Relaxed structures: Pca21 Bi2MoO6(100) on Pbam Bi2Al4O9(100)

1 cell of Bi2MoO6(100) on 2 of Bi2Al4O9(100), with [001] along [001]; the film is strained by +3.7% and +0.1% in the plane and −0.1% along its normal. The learned potential PET-MAD placed the film on the substrate, for up to three pairs of terminations. DFT then relaxed up to 6 Å on each side of the interface, with the rest of the substrate held and the rest of the film rigid, and the same atoms of each slab alone.

The interface (40 Al, 48 Bi, 14 Mo and 174 O atoms), relaxed in r2SCAN+rVV10:
276
Lattice="5.6766 0 0 0 16.2032 0 0 0 56" pbc="T T F"
Bi 0.001 1.065 7.401
Bi 0.001 9.166 7.401
O 0.001 7.503 8.614
O 0.001 15.604 8.614
O 1.371 1.789 8.725
O 4.304 1.779 8.729
O 1.371 9.891 8.725
O 4.304 9.881 8.729
O 2.837 7.452 8.815
O 2.837 15.554 8.815
Al 2.838 2.262 9.498
Al 2.838 10.364 9.498
Al 1.436 7.83 9.779
Al 4.241 7.832 9.775
Al 1.436 15.932 9.779
Al 4.241 15.933 9.775
O 2.837 3.84 10.119
O 2.837 11.942 10.119
O 2.834 0.953 10.819
O 2.834 9.054 10.819
O 5.676 0.478 10.851
O 1.448 6.399 10.92
O 4.227 6.402 10.921
O 5.676 8.58 10.851
O 1.448 14.501 10.92
O 4.227 14.503 10.921
Al 2.839 5.299 11.044
Al 2.839 13.4 11.044
Bi 0 2.693 11.17
Bi 0 10.794 11.17
Bi 5.676 6.749 12.445
Bi 5.676 14.851 12.445
Al 2.837 1.318 12.59
O 0 4.592 12.632
Al 2.837 9.42 12.59
O 0 12.694 12.632
O 2.838 4.758 12.713
O 2.838 12.86 12.713
O 1.407 2.356 12.768
O 4.268 2.356 12.766
O 1.407 10.458 12.768
O 4.268 10.458 12.766
O 2.838 0 13.733
Al 1.477 4.051 13.733
Al 4.199 4.051 13.733
O 2.838 8.102 13.733
Al 1.477 12.152 13.733
Al 4.199 12.152 13.733
O 1.421 5.721 14.707
O 4.256 5.721 14.707
O 1.421 13.822 14.707
O 4.256 13.822 14.707
O 2.838 3.345 14.791
O 0 3.496 14.835
O 2.838 11.447 14.791
O 0 11.598 14.835
Al 2.838 6.788 14.878
Al 2.838 14.89 14.878
Bi 0 1.337 15.018
Bi 0 9.439 15.018
Bi 0 5.388 16.297
Bi 0 13.49 16.297
Al 2.838 2.737 16.436
Al 2.838 10.839 16.436
O 2.838 7.396 16.524
O 0 7.547 16.48
O 2.838 15.497 16.524
O 0 15.649 16.48
O 1.421 1.67 16.607
O 4.256 1.67 16.607
O 1.421 9.771 16.607
O 4.256 9.771 16.607
Al 1.477 0 17.581
Al 4.199 0 17.581
O 2.838 4.051 17.581
Al 1.477 8.102 17.581
Al 4.199 8.102 17.581
O 2.838 12.152 17.581
O 2.838 0.706 18.639
O 1.421 6.432 18.555
O 4.256 6.432 18.555
O 2.838 8.807 18.639
O 1.421 14.533 18.555
O 4.256 14.533 18.555
O 0 0.554 18.683
Al 2.838 5.364 18.726
O 0 8.656 18.683
Al 2.838 13.466 18.726
Bi 0 2.713 18.866
Bi 0 10.815 18.866
Bi 0 6.764 20.144
Bi 0 14.866 20.144
Al 2.838 1.313 20.284
O 0 4.605 20.327
Al 2.838 9.415 20.284
O 0 12.707 20.327
O 2.838 4.757 20.371
O 2.838 12.858 20.371
O 1.421 2.381 20.455
O 4.256 2.381 20.455
O 1.421 10.482 20.455
O 4.256 10.482 20.455
O 2.838 0 21.429
Al 1.477 4.051 21.429
Al 4.199 4.051 21.429
O 2.838 8.102 21.429
Al 1.477 12.152 21.429
Al 4.199 12.152 21.429
O 1.411 5.741 22.391
O 4.271 5.746 22.395
O 1.397 13.847 22.382
O 4.255 13.853 22.421
O 2.839 3.339 22.453
O 5.672 3.509 22.547
O 2.84 11.441 22.451
O 5.674 11.617 22.544
Al 2.839 6.784 22.563
Al 2.818 14.889 22.582
Bi 0.001 1.346 22.764
Bi 0.003 9.449 22.753
Bi 0.003 5.421 23.989
Bi -0.001 13.502 23.993
Al 2.858 2.794 24.116
Al 2.848 10.889 24.118
O 4.203 1.646 24.279
O 1.449 1.728 24.299
O 2.838 7.172 24.325
O 0.015 7.63 24.297
O 1.46 9.794 24.269
O 4.236 9.79 24.28
O 0.019 15.72 24.311
O 2.757 15.268 24.366
O 2.913 4.247 25.044
O 2.842 12.355 25.032
Al 4.243 0.19 25.431
Al 1.438 0.294 25.421
Al 1.458 8.346 25.405
Al 4.266 8.338 25.43
Al 2.869 5.838 25.612
Al 2.804 13.924 25.666
O 1.403 6.369 26.341
O 4.32 6.416 26.334
O 4.32 14.488 26.274
O 2.855 8.771 26.386
O 2.842 0.591 26.45
O 0.008 0.569 26.568
O 0.029 8.685 26.588
O 1.407 14.323 26.588
Bi 0.054 6.977 27.742
Bi 5.621 15.08 27.77
O 5.347 12.739 29.437
O 0.923 0.85 29.517
O 1.129 8.526 29.668
O 1.804 4.903 29.835
Bi 2.748 0.08 29.956
O 1.744 14.351 30.17
O 4.111 6.37 30.358
Bi 2.706 9.653 30.36
O 3.853 3.155 30.592
Mo 3.234 4.845 30.793
Mo 0.712 12.969 30.763
O 1.39 11.262 30.994
Bi 0.459 2.23 31.087
Bi 0.49 7.235 31.244
O 2.188 0.856 31.902
O 5.262 13.427 32.048
O 5.427 4.803 32.136
O 4.901 8.72 32.111
O 4.983 0.784 32.168
O 2.075 8.72 32.183
O 2.585 5.04 32.451
O 2.267 13.28 32.533
O 4.015 11.208 33.069
O 1.204 2.927 33.347
Bi 3.364 1.923 33.422
Bi 0.299 10.127 33.365
Mo 0.66 4.684 33.633
Mo 3.559 12.906 33.622
Bi 0.415 15.668 33.603
Bi 3.304 7.607 33.705
O 1.007 6.514 33.904
O 4.114 14.659 34.031
O 5.514 12.526 34.732
O 2.245 0.716 34.791
O 5.026 4.425 34.772
O 4.941 8.891 34.848
O 5.031 0.781 34.969
O 2.109 8.861 34.985
O 2.671 12.582 35.125
O 2.17 4.465 35.232
O 3.962 6.518 35.871
O 1.224 14.648 35.935
Bi 0.502 7.591 36.16
Mo 0.671 12.906 36.244
Bi 3.405 15.695 36.166
Mo 3.508 4.79 36.335
Bi 0.571 1.998 36.41
Bi 3.346 10.101 36.418
O 4.062 3.049 36.644
O 1.129 11.179 36.705
O 5.006 13.228 37.343
O 5.504 5.112 37.452
O 2.216 0.739 37.583
O 4.969 8.844 37.583
O 5.051 0.735 37.723
O 2.129 8.84 37.72
O 2.665 5.112 37.859
O 2.168 13.228 37.966
O 3.967 11.177 38.603
O 1.22 3.046 38.666
Bi 3.409 1.997 38.903
Bi 0.509 10.098 38.893
Mo 0.67 4.787 38.977
Bi 3.341 7.592 39.149
Mo 3.51 12.904 39.064
Bi 0.567 15.698 39.139
O 1.129 6.514 39.439
O 4.061 14.645 39.375
O 5.009 4.464 40.079
O 5.509 12.583 40.183
O 2.215 0.751 40.316
O 4.971 8.848 40.314
O 5.057 0.756 40.459
O 2.132 8.852 40.462
O 2.671 12.582 40.592
O 2.17 4.465 40.699
O 3.962 6.518 41.338
O 1.224 14.648 41.401
Bi 0.502 7.591 41.627
Bi 3.405 15.695 41.633
Mo 0.671 12.906 41.71
Mo 3.508 4.79 41.801
Bi 0.571 1.998 41.876
Bi 3.346 10.101 41.884
O 4.062 3.049 42.111
O 1.129 11.179 42.172
O 5.006 13.228 42.81
O 5.504 5.112 42.918
O 2.216 0.739 43.049
O 4.969 8.844 43.05
O 5.08 0.755 43.231
O 2.106 8.827 43.223
O 2.669 5.169 43.316
O 2.232 13.273 43.305
O 1.251 3.015 43.967
O 3.901 11.151 44.063
Bi 0.434 10.15 44.317
Bi 3.301 2.042 44.414
Mo 0.695 4.752 44.427
Mo 3.529 12.947 44.455
Bi 0.584 15.789 44.616
Bi 3.102 7.59 44.721
O 4.124 14.677 44.807
O 1.135 6.455 45.049
O 5.076 4.332 45.488
O 5.457 12.454 45.632
O 2.204 0.699 45.848
O 4.888 8.969 45.809
O 2.602 12.766 45.925
O 5.022 0.749 46.02
O 2.309 4.162 45.976
O 2.08 8.954 46.108
O 4.066 6.391 46.925
Bi 3.358 15.459 46.98
Bi 3.42 10.343 47.092
Mo 3.334 4.746 47.296
Mo 0.47 12.86 47.254
O 1.071 14.587 47.278
Bi 0.014 7.831 47.415
Bi 5.6 1.628 47.871
O 4.406 3.435 47.939
O 1.38 11.47 47.905
O 4.718 12.937 48.214
O 4.284 8.974 48.439
O 3.982 0.604 48.537
O 2.239 5.082 48.549

The strained slab of Pca21 Bi2MoO6(100) alone (28 Bi, 14 Mo and 84 O atoms), relaxed in r2SCAN+rVV10:
126
Lattice="5.6766 0 0 0 16.2032 0 0 0 33.6" pbc="T T F"
O 1.265 0.754 7.265
O 4.303 5.385 7.303
O 4.935 12.519 7.326
O 1.808 4.213 7.49
O 2.355 8.449 7.481
O 1.481 14.149 7.885
Bi 2.758 15.863 8.059
Mo 3.215 4.661 8.394
Mo 0.397 12.849 8.548
Bi 0.957 7.41 8.599
Bi 0.535 2.135 8.744
Bi 3.224 9.954 8.654
O 1.108 11.222 8.913
O 3.828 3.039 8.985
O 2.423 5.954 9.53
O 4.891 8.822 9.736
O 2.109 0.714 9.835
O 5.166 5.274 9.944
O 5.074 13.449 9.889
O 5.021 0.76 10.025
O 1.985 8.77 10.069
O 2.183 13.314 10.341
O 1.386 3.374 10.662
O 3.918 11.188 10.843
Bi 0.296 10.104 11.149
Bi 3.443 1.874 11.19
Mo 0.522 4.86 11.284
Mo 3.484 12.928 11.412
Bi 3.28 7.544 11.518
Bi 0.451 15.633 11.46
O 1.083 6.525 11.787
O 4.026 14.659 11.861
O 5.016 4.311 12.461
O 5.461 12.518 12.529
O 2.15 0.709 12.61
O 4.93 8.83 12.607
O 4.986 0.767 12.766
O 2.098 8.817 12.814
O 2.625 12.555 12.922
O 2.124 4.439 13.029
O 3.917 6.492 13.668
O 1.178 14.621 13.731
Bi 0.457 7.565 13.957
Mo 0.626 12.879 14.04
Bi 3.359 15.669 13.963
Mo 3.462 4.763 14.131
Bi 0.525 1.972 14.206
Bi 3.3 10.074 14.214
O 4.017 3.023 14.44
O 1.083 11.153 14.502
O 4.961 13.202 15.139
O 5.458 5.085 15.248
O 2.171 0.712 15.379
O 4.924 8.817 15.379
O 5.006 0.709 15.519
O 2.083 8.814 15.517
O 2.619 5.086 15.656
O 2.122 13.201 15.762
O 3.922 11.15 16.399
O 1.175 3.02 16.462
Bi 3.364 1.971 16.7
Bi 0.464 10.072 16.689
Mo 0.624 4.761 16.774
Bi 3.295 7.566 16.945
Mo 3.464 12.878 16.86
Bi 0.521 15.672 16.935
O 1.084 6.488 17.235
O 4.015 14.619 17.172
O 4.963 4.437 17.876
O 5.463 12.557 17.98
O 2.169 0.725 18.112
O 4.925 8.822 18.111
O 5.011 0.73 18.255
O 2.087 8.826 18.258
O 2.625 12.555 18.388
O 2.124 4.439 18.495
O 3.917 6.492 19.134
O 1.178 14.621 19.198
Bi 0.457 7.565 19.423
Bi 3.359 15.669 19.429
Mo 0.626 12.879 19.507
Mo 3.462 4.763 19.598
Bi 0.525 1.972 19.672
Bi 3.3 10.074 19.68
O 4.017 3.023 19.907
O 1.083 11.153 19.968
O 4.961 13.202 20.606
O 5.458 5.085 20.715
O 2.171 0.712 20.845
O 4.924 8.817 20.846
O 5.035 0.729 21.028
O 2.061 8.801 21.019
O 2.624 5.143 21.112
O 2.187 13.247 21.102
O 1.206 2.989 21.764
O 3.855 11.125 21.86
Bi 0.389 10.124 22.113
Bi 3.256 2.016 22.211
Mo 0.649 4.725 22.224
Mo 3.483 12.921 22.252
Bi 0.538 15.763 22.412
Bi 3.056 7.564 22.518
O 4.078 14.65 22.603
O 1.089 6.429 22.846
O 5.031 4.305 23.284
O 5.411 12.428 23.429
O 2.158 0.672 23.644
O 4.843 8.943 23.605
O 2.556 12.739 23.721
O 4.976 0.723 23.817
O 2.263 4.135 23.773
O 2.035 8.928 23.904
O 4.02 6.365 24.721
Bi 3.313 15.433 24.776
Bi 3.374 10.317 24.888
Mo 3.288 4.719 25.092
Mo 0.425 12.834 25.05
O 1.025 14.561 25.074
Bi 5.645 7.805 25.211
Bi 5.555 1.602 25.668
O 4.36 3.409 25.735
O 1.334 11.444 25.701
O 4.673 12.911 26.01
O 4.238 8.948 26.235
O 3.936 0.577 26.333
O 2.193 5.056 26.345
